Relaxed crystal structures

CuTi2N3 (R-3m), no spin, relaxed in r2SCAN:
{"group": "R-3m", "cell": {"a": 3.037, "c": 24.341}, "sites": [["Cu", "3a", 0, 0, 0], ["Ti", "6c", 0, 0, 0.2212], ["N", "3b", 0, 0, 0.5], ["N", "6c", 0, 0, 0.0756]]}

MgNiTi4N6 (P21/m), relaxed in r2SCAN:
{"group": "P2_1/m", "cell": {"a": 5.232, "b": 3.013, "c": 15.603, "beta": 96.7}, "sites": [["Mg", "2e", 0.2508, 0.25, -0.0003], ["Ni", "2e", 0.6879, 0.25, 0.5002], ["Ti", "2e", 0.6397, 0.25, 0.1603], ["Ti", "2e", 0.0248, 0.25, 0.3244], ["Ti", "2e", 0.8589, 0.25, 0.8416], ["Ti", "2e", 0.4732, 0.25, 0.6713], ["N", "2e", 0.9477, 0.25, 0.0868], ["N", "2e", 0.3333, 0.25, 0.2374], ["N", "2e", 0.7181, 0.25, 0.3841], ["N", "2e", 0.5541, 0.25, 0.9136], ["N", "2e", 0.168, 0.25, 0.7622], ["N", "2e", 0.7873, 0.25, 0.6167]]}

LiMgNi2Ti8N12 (C2/m), relaxed in r2SCAN:
{"group": "C2/m", "cell": {"a": 30.987, "b": 3.012, "c": 5.225, "beta": 92.94}, "sites": [["Mg", "2a", 0, 0, 0], ["Li", "2d", 0, 0.5, 0.5], ["Ni", "4i", 0.2499, 0, 0.6888], ["Ti", "4i", 0.0772, 0, 0.683], ["Ti", "4i", 0.1641, 0, 0.3847], ["Ti", "4i", 0.3377, 0, 0.1151], ["Ti", "4i", 0.4205, 0, 0.8075], ["N", "4i", 0.0456, 0, 0.343], ["N", "4i", 0.1191, 0, 0.035], ["N", "4i", 0.1914, 0, 0.7271], ["N", "4i", 0.308, 0, 0.7778], ["N", "4i", 0.3816, 0, 0.465], ["N", "4i", 0.456, 0, 0.1519]]}

NaCaNi2Ti8N12 (C2/m), relaxed in r2SCAN:
{"group": "C2/m", "cell": {"a": 32.017, "b": 3.039, "c": 5.267, "beta": 92.89}, "sites": [["Ca", "2a", 0, 0, 0], ["Na", "2d", 0, 0.5, 0.5], ["Ni", "4i", 0.2499, 0, 0.6861], ["Ti", "4i", 0.084, 0, 0.686], ["Ti", "4i", 0.1673, 0, 0.3864], ["Ti", "4i", 0.3343, 0, 0.1135], ["Ti", "4i", 0.4148, 0, 0.8068], ["N", "4i", 0.0532, 0, 0.346], ["N", "4i", 0.1239, 0, 0.0362], ["N", "4i", 0.1935, 0, 0.7282], ["N", "4i", 0.3061, 0, 0.7765], ["N", "4i", 0.3766, 0, 0.4633], ["N", "4i", 0.4482, 0, 0.1501]]}

KSrNi2Ti8N12 (C2/m), relaxed in r2SCAN:
{"group": "C2/m", "cell": {"a": 32.988, "b": 3.055, "c": 5.294, "beta": 92.77}, "sites": [["Sr", "2a", 0, 0, 0], ["K", "2d", 0, 0.5, 0.5], ["Ni", "4i", 0.25, 0, 0.6833], ["Ti", "4i", 0.0894, 0, 0.6922], ["Ti", "4i", 0.1698, 0, 0.3891], ["Ti", "4i", 0.3317, 0, 0.1113], ["Ti", "4i", 0.4101, 0, 0.8038], ["N", "4i", 0.0599, 0, 0.3484], ["N", "4i", 0.128, 0, 0.0372], ["N", "4i", 0.1953, 0, 0.7296], ["N", "4i", 0.3046, 0, 0.7745], ["N", "4i", 0.3724, 0, 0.4598], ["N", "4i", 0.4419, 0, 0.1445]]}

NaSrNi2Ti8N12 (C2/m), relaxed in r2SCAN:
{"group": "C2/m", "cell": {"a": 32.489, "b": 3.048, "c": 5.284, "beta": 92.85}, "sites": [["Sr", "2a", 0, 0, 0], ["Na", "2d", 0, 0.5, 0.5], ["Ni", "4i", 0.2499, 0, 0.6852], ["Ti", "4i", 0.0864, 0, 0.6844], ["Ti", "4i", 0.1688, 0, 0.3852], ["Ti", "4i", 0.333, 0, 0.1143], ["Ti", "4i", 0.4118, 0, 0.8064], ["N", "4i", 0.056, 0, 0.3487], ["N", "4i", 0.1259, 0, 0.0372], ["N", "4i", 0.1942, 0, 0.7274], ["N", "4i", 0.3051, 0, 0.7783], ["N", "4i", 0.3744, 0, 0.4658], ["N", "4i", 0.4444, 0, 0.1536]]}

NaCaNi2Ti8N12 (C2/m), relaxed in r2SCAN:
{"group": "C2/m", "cell": {"a": 30.874, "b": 3.042, "c": 5.271, "beta": 95.41}, "sites": [["Ca", "2a", 0, 0, 0], ["Na", "2d", 0, 0.5, 0.5], ["Ni", "4i", 0.237, 0, 0.1707], ["Ti", "4i", 0.0874, 0, 0.3894], ["Ti", "4i", 0.1738, 0, 0.7472], ["Ti", "4i", 0.3288, 0, 0.7408], ["Ti", "4i", 0.4116, 0, 0.1152], ["N", "4i", 0.0555, 0, 0.7009], ["N", "4i", 0.1289, 0, 0.0723], ["N", "4i", 0.2019, 0, 0.4433], ["N", "4i", 0.2949, 0, 0.0547], ["N", "4i", 0.3712, 0, 0.4278], ["N", "4i", 0.4462, 0, 0.8058]]}

NaCaNi2Ti8N12 (Pmma), relaxed in r2SCAN:
{"group": "Pmma", "cell": {"a": 31.999, "b": 3.039, "c": 5.265}, "sites": [["Ca", "2a", 0, 0, 0], ["Na", "2d", 0, 0.5, 0.5], ["Ni", "2e", 0.25, 0, 0.6053], ["Ni", "2f", 0.25, 0.5, 0.229], ["Ti", "4i", 0.084, 0, 0.6599], ["Ti", "4i", 0.1669, 0, 0.3335], ["Ti", "4j", 0.0853, 0.5, 0.1665], ["Ti", "4j", 0.1659, 0.5, 0.8339], ["N", "4i", 0.0531, 0, 0.3297], ["N", "4i", 0.1237, 0, 0.998], ["N", "4i", 0.1934, 0, 0.6669], ["N", "4j", 0.0517, 0.5, 0.8341], ["N", "4j", 0.1232, 0.5, 0.4991], ["N", "4j", 0.1936, 0.5, 0.1644]]}
